Relaxed structures from a DFT study of an O vacancy holding one H in amorphous Ga-Zn oxide (Ga:Zn = 5:1)

They can include metastable forms and reference structures, such as a clean host or a free molecule. Learned potentials proposed many of the starting structures, and made any amorphous part.

A periodic cell (Ga60HO101Zn12, charge +1), relaxed in r2SCAN:
174
Lattice="12.803 0 0 0 12.803 0 0 0 12.803" pbc="T T T"
O 0.411 2.151 0.019
O 2.4 8.169 0.013
O 7.659 9.309 0.034
Zn 11.78 10.636 0.099
Ga 2.599 9.946 0.23
Ga 9.565 3.159 0.327
Ga 3.921 7.179 0.377
O 5.466 0.303 0.515
O 10.118 1.439 0.535
O 7.69 6.37 0.526
H 2.77 12.639 0.623
O 9.066 11.779 0.677
O 11.044 4.236 0.819
Ga 2.061 2.332 0.908
O 10.465 9.318 0.931
O 5.59 4.252 1.044
Ga 7.236 12.575 0.975
Ga 5.819 2.235 1.118
O 0.024 7.376 1.071
Ga 7.015 7.956 1.133
O 4.065 10.409 1.348
O 1.197 10.489 1.372
Ga 4.079 12.296 1.4
O 11.975 12.27 1.394
Zn 1.149 5.751 1.629
O 5.242 7.899 1.64
O 8.414 3.694 1.661
Ga 7.134 5.047 1.664
Ga 8.708 10.167 1.72
O 3.103 6.123 1.821
Ga 10.205 12.69 1.869
O 7.311 1.399 2.034
Ga 11.43 8.072 2.002
O 4.245 2.286 2.103
Zn 3.852 4.249 2.207
Ga 0.843 12.179 2.203
O 1.602 1.041 2.286
O 1.801 3.611 2.252
O 7.018 11.25 2.268
Ga 10.904 5.017 2.517
O 8.059 8.629 2.561
O 10.23 6.771 2.675
Ga 4.533 9.186 2.814
Ga 8.651 2.419 3.043
O 12.612 5.428 2.989
Ga 1.231 9.482 3.035
O 9.797 11.103 2.985
O 7.375 5.88 3.234
O 2.785 8.572 3.247
O 4.56 12.634 3.173
O 9.99 1.051 3.28
O 12.431 8.738 3.426
O 10.176 3.779 3.623
Ga 3.395 6.665 3.634
Ga 1.277 2.417 3.663
Ga 4.311 1.542 3.796
Ga 8.894 7.492 3.78
O 1.205 11.231 3.78
Ga 6.081 11.705 3.81
O 4.406 5.034 3.912
O 4.904 7.678 4.245
O 5.181 10.155 4.282
O 0.17 0.842 4.522
O 2.857 2.331 4.614
Ga 6.283 6.455 4.561
Ga 11.109 0.797 4.7
Ga 0.317 5.277 4.716
O 1.944 6.187 4.747
Ga 9.747 10.546 4.704
O 8.225 2.652 4.843
O 5.438 2.49 4.923
O 10.107 8.728 4.858
O 0.425 3.472 4.999
O 7.8 7.333 5.223
Ga 1.347 12.341 5.23
O 6.618 12.801 5.155
Zn 11.924 8.059 5.254
Ga 9.78 3.543 5.4
Ga 4.705 4.136 5.518
O 10.826 11.923 5.502
O 3.011 0.066 5.717
O 8.191 10.547 5.67
Ga 4.62 9.092 5.804
Ga 6.942 1.787 5.886
O 10.928 2.134 5.941
O 11.981 6.154 5.853
O 5.763 5.546 6.09
O 0.867 8.529 6.171
Ga 2.075 7.109 6.334
Zn 8.097 8.737 6.438
Ga 2.998 1.977 6.489
O 3.279 10.258 6.522
Ga 12.629 2.619 6.577
O 3.801 7.577 6.582
O 9.632 4.804 6.654
O 0.622 11.444 6.733
Ga 7.314 11.832 6.707
O 3.497 3.782 6.874
O 8.047 0.692 7.104
O 1.282 1.593 7.138
O 6.028 8.665 7.078
Ga 11.645 11.869 7.135
Ga 3.91 12.061 7.124
Ga 1.61 9.893 7.162
O 6.557 3.053 7.299
O 5.567 11.321 7.288
Ga 11.248 5.441 7.496
Ga 5.454 6.79 7.475
O 4.307 1.193 7.588
O 12.325 3.903 7.838
Zn 7.976 4.402 7.765
O 1.653 6.203 7.848
O 9.098 8.479 8.143
O 11.964 0.557 8.213
O 7.16 6.12 8.203
Zn 3.107 4.904 8.438
O 7.743 10.91 8.389
O 11.801 7.086 8.542
O 10.886 10.906 8.488
Ga 5.445 2.291 8.569
Ga 6.096 9.998 8.589
Ga 1.157 0.335 8.66
O 2.751 11.942 8.65
O 8.979 2.903 8.817
Ga 8.34 1.194 8.854
O 4.396 6.339 8.935
Ga 0.777 7.367 8.931
O 1.285 9.204 8.88
Ga 9.284 10.133 8.959
Ga 7.93 7.442 9.126
O 10.238 5.266 9.201
O 6.612 1.198 9.536
Zn 0.397 3.273 9.469
O 6.49 8.437 9.707
Ga 11.315 12.352 9.748
O 0.355 11.883 9.842
O 9.505 0.202 9.897
O 1.499 1.657 9.888
O 4.51 3.222 9.905
O 2.033 4.215 9.926
Ga 10.701 6.819 10.036
Ga 10.048 3.654 10.058
O 5.287 10.695 10.154
Ga 3.772 11.71 10.228
Ga 1.084 10.323 10.365
Ga 5.178 6.704 10.533
Ga 3.073 2.213 10.616
O 1.154 6.951 10.689
O 8.9 7.149 10.666
O 4.172 0.592 10.797
O 11.712 3.286 10.793
O 9.301 10.236 10.799
O 6.275 5.276 10.952
Ga 5.988 0.837 11.265
Ga 2.075 5.416 11.267
O 2.623 10.763 11.344
Zn 6.24 9.47 11.443
Ga 9.136 11.991 11.495
O 9.037 3.932 11.581
Zn 8.046 5.599 11.586
O 11.268 7.496 11.582
O 11.129 12.135 11.632
Ga 5.108 4.03 11.708
O 0.139 9.615 11.738
O 3.823 5.649 11.837
O 5.084 7.932 11.87
O 7.401 12.576 11.861
Zn 9.554 8.651 11.984
O 6.138 2.497 12.101
Ga 0.27 7.795 12.124
O 3.213 2.851 12.354
Ga 12.412 3.771 12.456
Zn 11.869 0.858 12.599
O 0.906 5.02 12.61

A periodic cell (Ga60HO101Zn12, charge +1), relaxed in HSE06:
174
Lattice="12.803 0 0 0 12.803 0 0 0 12.803" pbc="T T T"
O 0.406 2.154 0.017
O 2.416 8.182 0.019
O 7.666 9.288 0.036
Zn 11.757 10.647 0.088
Ga 2.596 9.954 0.238
Ga 9.556 3.165 0.336
Ga 3.925 7.194 0.381
O 5.473 0.28 0.534
O 10.113 1.449 0.546
O 7.667 6.351 0.525
H 2.772 12.631 0.642
O 9.07 11.778 0.676
O 11.038 4.234 0.825
Ga 2.049 2.328 0.903
O 10.469 9.319 0.934
O 5.581 4.227 1.035
O 12.801 7.364 1.032
Ga 7.242 12.561 0.98
Ga 5.829 2.204 1.13
Ga 7.031 7.943 1.146
O 4.057 10.41 1.361
O 1.206 10.494 1.385
Ga 4.087 12.29 1.423
O 11.973 12.273 1.393
Zn 1.155 5.778 1.609
O 5.251 7.926 1.622
O 8.397 3.678 1.666
Ga 7.117 5.031 1.664
Ga 8.719 10.166 1.717
O 3.113 6.133 1.823
Ga 10.204 12.693 1.87
O 7.325 1.383 2.037
Ga 11.44 8.078 1.996
O 4.271 2.269 2.121
O 1.825 3.595 2.25
Zn 3.852 4.235 2.212
Ga 0.839 12.178 2.201
O 1.59 1.039 2.277
O 7.03 11.243 2.277
Ga 10.915 5.021 2.52
O 8.081 8.625 2.556
O 10.25 6.777 2.685
Ga 4.532 9.181 2.817
Ga 8.656 2.41 3.046
O 12.628 5.417 2.977
Ga 1.247 9.495 3.044
O 9.797 11.112 2.984
O 7.343 5.872 3.223
O 4.569 12.627 3.193
O 10.007 1.056 3.279
O 2.791 8.578 3.258
O 12.46 8.72 3.41
O 10.17 3.793 3.62
Ga 3.406 6.656 3.637
Ga 1.3 2.412 3.66
Ga 4.331 1.536 3.809
Ga 8.935 7.529 3.791
O 1.195 11.241 3.782
Ga 6.089 11.695 3.816
O 4.374 5.015 3.923
O 4.913 7.668 4.23
O 5.186 10.145 4.286
O 0.179 0.847 4.527
O 2.865 2.299 4.621
Ga 6.304 6.472 4.565
Ga 11.121 0.805 4.701
Ga 0.332 5.28 4.703
O 1.943 6.208 4.746
Ga 9.752 10.566 4.703
O 8.236 2.644 4.842
O 10.132 8.754 4.839
O 5.443 2.492 4.939
O 0.449 3.477 4.985
O 6.63 0 5.149
O 7.83 7.335 5.21
Zn 11.941 8.059 5.246
Ga 1.348 12.345 5.233
Ga 9.784 3.545 5.394
Ga 4.714 4.141 5.524
O 10.83 11.937 5.506
O 3.003 0.055 5.739
O 8.2 10.556 5.666
O 11.988 6.147 5.837
Ga 4.623 9.102 5.813
Ga 6.949 1.795 5.892
O 10.949 2.15 5.927
O 5.764 5.561 6.082
O 0.874 8.545 6.177
Ga 2.081 7.131 6.326
Zn 8.076 8.748 6.437
Ga 3.002 1.972 6.496
O 3.284 10.256 6.548
Ga 12.649 2.633 6.56
O 3.809 7.582 6.569
O 9.64 4.795 6.655
O 0.618 11.442 6.726
Ga 7.319 11.842 6.697
O 3.502 3.777 6.869
O 8.04 0.703 7.107
O 1.283 1.599 7.144
O 6.03 8.669 7.069
Ga 11.649 11.872 7.137
Ga 3.908 12.061 7.14
Ga 1.609 9.903 7.171
O 6.556 3.051 7.31
O 5.57 11.331 7.285
Ga 11.258 5.434 7.486
Ga 5.455 6.8 7.477
O 4.305 1.192 7.596
O 12.345 3.908 7.822
Zn 7.977 4.409 7.774
O 1.651 6.239 7.84
O 9.097 8.489 8.138
O 11.968 0.552 8.216
O 7.149 6.131 8.212
Zn 3.076 4.913 8.413
O 7.755 10.935 8.37
O 11.791 7.086 8.526
O 10.88 10.915 8.482
Ga 5.444 2.287 8.575
Ga 6.109 10.035 8.595
Ga 1.151 0.341 8.668
O 2.746 11.952 8.662
O 8.97 2.908 8.84
Ga 8.336 1.2 8.856
O 4.392 6.331 8.925
Ga 0.759 7.381 8.925
O 1.27 9.214 8.884
Ga 9.28 10.142 8.95
Ga 7.912 7.468 9.117
O 10.265 5.253 9.2
O 6.612 1.198 9.54
Zn 0.394 3.276 9.472
O 6.534 8.519 9.681
Ga 11.307 12.351 9.742
O 0.347 11.885 9.841
O 9.5 0.205 9.893
O 1.507 1.66 9.891
O 4.502 3.19 9.923
O 2.016 4.241 9.912
Ga 10.674 6.828 10.005
Ga 10.046 3.657 10.07
O 5.279 10.708 10.157
Ga 3.764 11.701 10.238
Ga 1.077 10.331 10.37
Ga 3.083 2.175 10.627
Ga 5.096 6.595 10.568
O 8.879 7.128 10.645
O 1.125 6.962 10.687
O 4.177 0.572 10.815
O 11.709 3.285 10.8
O 9.302 10.246 10.787
O 6.242 5.215 10.967
Ga 5.995 0.818 11.264
Ga 2.046 5.425 11.258
Zn 6.231 9.43 11.429
O 2.611 10.766 11.35
O 11.237 7.533 11.536
Ga 9.132 11.992 11.486
O 9.042 3.939 11.591
Zn 8.013 5.591 11.576
O 11.12 12.146 11.624
Ga 5.088 3.974 11.741
O 0.138 9.629 11.746
O 3.792 5.641 11.834
O 5.093 7.883 11.842
O 7.402 12.568 11.87
Zn 9.528 8.654 11.969
O 6.139 2.461 12.118
Ga 0.222 7.808 12.097
O 3.22 2.833 12.357
Ga 12.402 3.769 12.461
Zn 11.855 0.864 12.61
O 0.901 5.008 12.607

A periodic cell (Ga60HO101Zn12, charge +1), relaxed in r2SCAN:
174
Lattice="12.803 0 0 0 12.803 0 0 0 12.803" pbc="T T T"
O 0.352 2.217 0.119
O 2.396 8.129 0.141
O 7.67 9.326 0.053
Zn 11.774 10.655 0.07
Ga 9.52 3.134 0.294
Ga 2.512 9.923 0.264
Ga 3.956 7.21 0.415
Ga 1.952 3.021 0.532
O 5.416 0.234 0.588
O 10.172 1.46 0.571
O 7.661 6.351 0.583
O 10.966 4.316 0.728
O 9.098 11.782 0.674
O 12.552 7.158 0.776
O 10.488 9.293 0.854
O 5.588 4.258 1.047
Ga 7.211 12.502 0.996
Ga 7.031 7.964 1.145
Ga 5.87 2.14 1.163
H 2.571 12.778 1.207
O 3.989 10.437 1.393
O 12.021 12.281 1.378
O 1.199 10.422 1.524
O 8.367 3.646 1.63
Zn 1.175 6.037 1.566
Ga 4.051 12.315 1.583
Ga 7.13 5.035 1.725
O 5.256 7.936 1.666
Ga 8.751 10.148 1.697
O 3.114 6.105 1.857
Ga 11.388 8.023 1.921
Ga 10.238 12.673 1.889
O 7.378 1.317 2.027
O 4.425 2.253 2.261
O 2.018 3.492 2.263
Zn 3.981 4.191 2.293
O 7.073 11.177 2.289
Ga 0.786 12.065 2.358
Ga 10.954 5.012 2.466
O 8.126 8.595 2.553
O 10.251 6.736 2.693
Ga 4.509 9.216 2.82
O 12.72 5.291 2.859
O 9.904 11.044 2.949
Ga 8.675 2.387 3.013
Ga 1.218 9.406 3.172
O 9.973 0.999 3.323
O 7.441 5.835 3.312
O 12.506 8.431 3.331
O 4.673 12.574 3.312
O 1.263 0.694 3.383
O 2.803 8.543 3.351
O 10.198 3.78 3.547
Ga 1.52 2.472 3.695
Ga 3.43 6.636 3.669
Ga 8.914 7.467 3.814
Ga 4.489 1.484 3.934
O 4.508 5.055 3.942
Ga 6.244 11.588 3.91
O 0.883 11.048 3.976
O 4.94 7.655 4.258
O 5.146 10.134 4.314
Ga 0.344 5.128 4.626
Ga 6.304 6.43 4.6
O 3.052 2.417 4.713
O 1.97 6.05 4.731
Ga 9.674 10.508 4.667
O 8.242 2.69 4.79
O 0.425 3.306 4.945
O 10.124 8.726 4.856
Ga 10.748 0.758 4.956
O 5.562 2.548 4.982
O 6.601 0.087 5.17
Zn 11.924 7.965 5.221
O 7.89 10.624 5.235
Ga 1.283 12.394 5.191
Ga 9.746 3.676 5.325
O 7.798 7.385 5.26
Ga 4.742 4.129 5.549
O 12.527 0.598 5.563
O 12.012 6.041 5.719
O 10.451 11.86 5.707
O 2.938 0.078 5.799
Ga 4.535 9.017 5.772
Ga 7.035 1.834 5.916
O 10.714 2.251 6.005
O 5.809 5.536 6.142
O 0.897 8.456 6.123
Ga 2.041 6.989 6.316
Zn 7.765 8.946 6.29
O 3.765 7.484 6.549
Ga 3.036 1.991 6.575
Ga 12.559 2.376 6.555
O 9.606 4.947 6.568
O 3.322 10.217 6.607
Ga 7.337 11.865 6.622
O 0.69 11.373 6.815
O 3.599 3.788 6.948
O 8.125 0.667 7.116
O 5.928 8.659 7.074
Ga 1.609 9.822 7.149
Ga 3.911 12.047 7.147
Ga 11.758 11.972 7.055
O 6.687 3.064 7.34
O 1.387 1.758 7.378
Ga 11.293 5.385 7.414
O 5.633 11.402 7.354
Ga 5.438 6.781 7.506
O 4.388 1.182 7.589
O 12.302 3.815 7.743
Zn 8.038 4.496 7.753
O 1.702 6.13 7.875
O 7.911 10.475 7.912
O 12.026 0.61 8.272
O 7.143 6.167 8.252
O 11.908 7.045 8.307
Ga 5.523 2.301 8.547
Zn 3.188 4.887 8.478
O 9.421 8.287 8.532
O 10.95 10.972 8.46
Ga 6.113 10.014 8.556
Ga 1.216 0.357 8.74
O 2.813 11.968 8.721
Ga 8.428 1.289 8.838
O 9.075 2.982 8.771
Ga 0.799 7.316 8.907
O 1.327 9.148 8.911
Ga 9.416 10.102 8.925
O 4.389 6.392 8.987
O 10.214 5.4 9.114
Ga 7.9 7.44 9.243
Zn 0.476 3.256 9.333
O 6.701 1.225 9.534
Ga 10.559 7.146 9.628
O 6.544 8.559 9.686
Ga 11.345 12.366 9.728
O 9.526 0.242 9.897
O 4.582 3.231 9.859
O 2.073 4.21 9.945
O 0.395 11.886 9.891
Ga 10.095 3.808 10.008
O 1.517 1.644 10.05
O 5.408 10.789 10.148
Ga 3.849 11.732 10.273
Ga 1.178 10.341 10.354
Ga 3.161 2.228 10.535
Ga 5.124 6.63 10.623
O 11.778 3.431 10.702
O 1.029 6.876 10.71
O 9.152 10.327 10.731
O 4.234 0.623 10.824
O 8.813 7.089 10.805
O 6.245 5.224 11.018
O 11.221 7.995 11.085
Ga 6.05 0.854 11.24
Ga 2.08 5.449 11.251
Zn 6.271 9.5 11.434
O 2.713 10.754 11.377
O 9.038 3.892 11.53
Ga 9.138 12.045 11.49
Zn 8.029 5.548 11.649
O 11.137 12.135 11.621
Ga 5.133 3.978 11.817
O 3.792 5.725 11.863
Ga 0.047 7.879 11.941
O 5.138 7.942 11.884
Zn 9.454 8.7 11.876
O 0.354 9.701 11.874
O 7.392 12.572 11.896
O 6.205 2.456 12.161
O 3.406 2.953 12.264
Ga 12.306 3.816 12.4
Zn 11.904 0.837 12.616
O 1.113 4.742 12.702

A periodic cell (Ga60HO101Zn12, charge +1), relaxed in HSE06:
174
Lattice="12.803 0 0 0 12.803 0 0 0 12.803" pbc="T T T"
O 0.351 2.223 0.106
O 2.41 8.151 0.147
O 7.667 9.316 0.053
Zn 11.757 10.66 0.059
Ga 9.52 3.142 0.305
Ga 2.528 9.937 0.275
Ga 3.953 7.218 0.413
Ga 1.943 3.025 0.522
O 5.428 0.228 0.605
O 10.168 1.467 0.58
O 7.643 6.343 0.584
O 10.971 4.311 0.741
O 9.098 11.783 0.673
O 12.556 7.167 0.775
O 10.488 9.293 0.861
O 5.592 4.24 1.043
Ga 7.218 12.499 0.999
Ga 7.034 7.959 1.149
Ga 5.881 2.127 1.169
H 2.587 12.794 1.198
O 3.995 10.445 1.405
O 12.015 12.28 1.381
O 1.214 10.441 1.523
O 8.364 3.639 1.638
Zn 1.173 6.037 1.565
Ga 4.059 12.318 1.594
Ga 7.126 5.026 1.724
O 5.257 7.952 1.652
Ga 8.754 10.148 1.694
O 3.116 6.115 1.859
Ga 11.393 8.026 1.92
Ga 10.233 12.674 1.891
O 7.393 1.314 2.023
O 4.448 2.249 2.273
O 2.032 3.474 2.254
Zn 3.989 4.186 2.295
O 7.081 11.183 2.296
Ga 0.773 12.066 2.362
Ga 10.959 5.014 2.474
O 8.134 8.595 2.544
O 10.26 6.74 2.697
Ga 4.508 9.211 2.822
O 12.722 5.29 2.865
O 9.894 11.052 2.947
Ga 8.683 2.381 3.017
Ga 1.226 9.416 3.163
O 9.991 1.003 3.322
O 7.418 5.834 3.301
O 12.515 8.444 3.321
O 4.673 12.575 3.324
O 1.261 0.694 3.37
O 2.804 8.553 3.354
O 10.193 3.788 3.55
Ga 1.533 2.465 3.69
Ga 3.432 6.633 3.668
Ga 8.93 7.488 3.811
Ga 4.5 1.487 3.941
Ga 6.24 11.59 3.909
O 4.485 5.046 3.952
O 0.884 11.053 3.971
O 4.938 7.651 4.247
O 5.157 10.125 4.313
Ga 0.354 5.133 4.629
Ga 6.308 6.439 4.596
O 3.054 2.395 4.716
O 1.967 6.071 4.732
Ga 9.682 10.519 4.665
O 8.251 2.677 4.792
O 10.133 8.737 4.841
O 0.446 3.312 4.935
Ga 10.771 0.762 4.95
O 5.564 2.546 4.994
O 6.614 0.082 5.167
O 7.806 7.387 5.242
Zn 11.935 7.967 5.213
Ga 1.283 12.39 5.192
Ga 9.75 3.667 5.324
O 7.909 10.628 5.251
O 12.542 0.607 5.556
Ga 4.749 4.131 5.553
O 12.015 6.04 5.716
O 10.475 11.866 5.695
O 2.93 0.07 5.811
Ga 4.534 9.026 5.776
Ga 7.04 1.832 5.918
O 10.735 2.254 5.991
O 5.806 5.547 6.133
O 0.898 8.464 6.135
Ga 2.047 7.009 6.312
Zn 7.747 8.95 6.273
Ga 12.577 2.387 6.541
O 3.772 7.491 6.54
Ga 3.037 1.987 6.578
O 9.615 4.93 6.57
O 3.319 10.216 6.617
Ga 7.336 11.867 6.625
O 0.681 11.367 6.805
O 3.604 3.783 6.943
O 8.115 0.668 7.122
O 5.929 8.663 7.07
Ga 11.759 11.97 7.059
Ga 1.606 9.829 7.157
Ga 3.906 12.047 7.153
O 6.689 3.056 7.346
O 1.388 1.756 7.378
Ga 11.298 5.38 7.412
O 5.63 11.403 7.35
Ga 5.442 6.786 7.502
O 4.387 1.18 7.589
O 12.314 3.817 7.733
Zn 8.042 4.496 7.758
O 1.705 6.161 7.87
O 7.908 10.492 7.923
O 7.142 6.174 8.247
O 12.03 0.599 8.275
O 11.906 7.035 8.315
Ga 5.523 2.292 8.546
Zn 3.167 4.897 8.459
O 9.419 8.291 8.539
O 10.94 10.975 8.455
Ga 6.117 10.028 8.556
Ga 1.211 0.36 8.745
O 2.811 11.977 8.726
Ga 8.425 1.288 8.841
O 9.065 2.98 8.797
Ga 0.792 7.325 8.908
O 1.318 9.156 8.915
Ga 9.41 10.105 8.925
O 4.397 6.383 8.977
O 10.218 5.394 9.112
Ga 7.894 7.448 9.236
Zn 0.474 3.261 9.338
O 6.699 1.22 9.536
Ga 10.548 7.139 9.622
O 6.561 8.583 9.671
Ga 11.341 12.36 9.725
O 9.521 0.236 9.893
O 4.582 3.2 9.869
O 2.064 4.23 9.933
O 0.391 11.883 9.887
O 1.528 1.647 10.046
Ga 10.09 3.814 10.019
O 5.388 10.779 10.144
Ga 3.838 11.722 10.277
Ga 1.166 10.34 10.363
Ga 3.173 2.198 10.544
Ga 5.09 6.591 10.63
O 11.773 3.444 10.706
O 1.024 6.887 10.712
O 9.168 10.329 10.731
O 4.239 0.602 10.841
O 8.796 7.079 10.791
O 6.221 5.202 11.025
O 11.198 7.961 11.094
Ga 6.056 0.845 11.238
Ga 2.064 5.452 11.245
Zn 6.256 9.476 11.426
O 2.697 10.758 11.383
O 9.046 3.903 11.545
Ga 9.136 12.042 11.484
Zn 8.007 5.548 11.647
O 11.131 12.147 11.615
Ga 5.129 3.948 11.821
O 3.768 5.73 11.865
Ga 0.025 7.878 11.936
O 5.136 7.918 11.868
Zn 9.439 8.691 11.87
O 0.324 9.694 11.862
O 7.395 12.568 11.9
O 6.201 2.437 12.168
O 3.398 2.953 12.258
Ga 12.3 3.818 12.402
Zn 11.894 0.841 12.632
O 1.106 4.74 12.696

A periodic cell (Ga60HO101Zn12, net moment 1 μB), relaxed in r2SCAN:
174
Lattice="12.803 0 0 0 12.803 0 0 0 12.803" pbc="T T T"
O 7.684 9.315 0.039
O 0.373 2.158 0.08
O 2.432 8.139 0.073
Zn 11.819 10.632 0.082
Ga 2.528 9.918 0.247
Ga 9.576 3.129 0.297
Ga 3.963 7.2 0.386
O 5.402 0.2 0.596
O 10.163 1.427 0.57
O 7.666 6.322 0.58
Ga 2.176 2.299 0.684
O 11.018 4.276 0.743
O 9.097 11.775 0.667
O 12.633 7.242 0.849
O 10.485 9.293 0.856
Ga 7.215 12.496 0.989
O 5.597 4.212 1.065
Ga 7.035 7.944 1.11
Ga 5.858 2.128 1.16
O 4.021 10.375 1.386
O 12.046 12.261 1.375
H 2.558 12.627 1.352
Zn 1.173 5.884 1.535
O 1.186 10.39 1.48
O 8.389 3.63 1.619
Ga 4.097 12.231 1.628
Ga 7.137 5.006 1.722
O 5.268 7.895 1.652
Ga 8.759 10.132 1.679
O 3.117 6.102 1.827
Ga 11.401 8.035 1.935
Ga 10.262 12.662 1.874
O 7.358 1.31 2.03
O 4.367 2.213 2.218
O 1.956 3.466 2.157
Zn 3.896 4.184 2.211
O 7.081 11.167 2.281
Ga 0.859 12.081 2.313
Ga 10.962 5.002 2.458
O 8.12 8.58 2.535
O 10.258 6.735 2.693
Ga 4.523 9.16 2.822
O 12.71 5.307 2.893
O 9.907 11.033 2.938
Ga 8.678 2.375 3.001
Ga 1.216 9.396 3.141
O 9.965 0.981 3.316
O 7.449 5.81 3.308
O 2.795 8.521 3.33
O 4.71 12.559 3.339
O 1.214 0.727 3.393
O 12.46 8.508 3.374
O 10.203 3.776 3.547
Ga 3.415 6.611 3.634
Ga 1.501 2.519 3.656
Ga 8.904 7.45 3.797
Ga 4.47 1.479 3.915
O 4.489 5.025 3.888
O 0.984 11.063 3.928
Ga 6.288 11.559 3.925
O 4.926 7.632 4.237
O 5.164 10.109 4.3
Ga 6.296 6.414 4.577
O 3.04 2.429 4.682
Ga 0.337 5.136 4.652
O 1.977 6.039 4.731
Ga 9.675 10.502 4.652
O 8.243 2.687 4.777
O 5.558 2.541 4.949
O 10.092 8.719 4.887
Ga 10.736 0.753 4.952
O 0.422 3.312 4.953
O 6.632 0.087 5.166
O 7.78 7.378 5.24
Zn 11.915 7.975 5.236
O 7.878 10.626 5.203
Ga 1.284 12.415 5.159
Ga 9.745 3.673 5.319
Ga 4.713 4.121 5.5
O 12.507 0.583 5.565
O 12.008 6.055 5.74
O 10.438 11.851 5.704
O 2.949 0.083 5.767
Ga 4.545 9.019 5.765
Ga 7.033 1.834 5.899
O 10.709 2.246 6.002
O 5.786 5.525 6.114
O 0.907 8.458 6.114
Ga 2.056 6.996 6.303
Zn 7.778 8.943 6.266
Ga 3.034 1.989 6.547
O 3.776 7.496 6.547
Ga 12.557 2.37 6.554
O 9.612 4.938 6.571
O 3.338 10.227 6.59
Ga 7.363 11.87 6.617
O 0.695 11.371 6.779
O 3.591 3.784 6.915
Ga 11.766 11.974 7.04
O 8.149 0.669 7.111
O 5.943 8.658 7.058
Ga 1.622 9.832 7.128
Ga 3.926 12.056 7.122
O 1.389 1.734 7.345
O 6.703 3.054 7.325
O 5.653 11.404 7.337
Ga 11.299 5.379 7.428
O 4.411 1.177 7.536
Ga 5.455 6.774 7.486
O 12.305 3.805 7.745
Zn 8.058 4.478 7.768
O 1.719 6.126 7.852
O 7.94 10.462 7.879
O 7.162 6.166 8.227
O 12.025 0.607 8.266
O 11.93 7.026 8.333
O 10.963 10.964 8.446
Ga 5.528 2.288 8.523
Zn 3.203 4.878 8.462
O 9.46 8.269 8.546
Ga 6.127 10.019 8.536
Ga 1.226 0.356 8.726
O 2.828 11.976 8.696
Ga 8.441 1.283 8.836
O 9.084 2.976 8.791
Ga 0.833 7.314 8.9
O 1.347 9.158 8.882
Ga 9.433 10.086 8.916
O 4.416 6.382 8.968
O 10.216 5.383 9.119
Ga 7.922 7.432 9.232
Zn 0.455 3.252 9.36
O 6.705 1.209 9.514
Ga 10.585 7.118 9.659
O 6.594 8.587 9.658
Ga 11.357 12.354 9.723
O 4.583 3.234 9.8
O 9.528 0.22 9.892
O 2.08 4.2 9.915
O 0.408 11.876 9.866
O 1.523 1.642 10.022
Ga 10.123 3.791 10.03
O 5.402 10.787 10.128
Ga 1.185 10.328 10.34
Ga 3.849 11.751 10.261
Ga 3.141 2.292 10.525
Ga 5.125 6.589 10.621
O 11.787 3.397 10.728
O 1.118 6.913 10.679
O 9.168 10.304 10.724
O 4.231 0.643 10.81
O 8.808 7.073 10.804
O 6.249 5.182 11.016
Ga 6.05 0.844 11.218
O 11.242 7.89 11.155
Ga 2.082 5.405 11.265
Zn 6.291 9.495 11.407
O 2.712 10.776 11.37
O 9.049 3.876 11.54
Ga 9.145 12.023 11.488
Zn 8.031 5.522 11.643
O 11.141 12.105 11.612
Ga 5.118 3.955 11.827
O 3.805 5.743 11.84
O 0.341 9.671 11.828
O 5.202 7.916 11.87
Zn 9.489 8.677 11.879
O 7.387 12.554 11.886
Ga 0.118 7.828 11.961
O 6.202 2.428 12.158
O 3.384 3.062 12.223
Ga 12.42 3.777 12.432
Zn 11.901 0.824 12.585
O 0.99 4.935 12.63
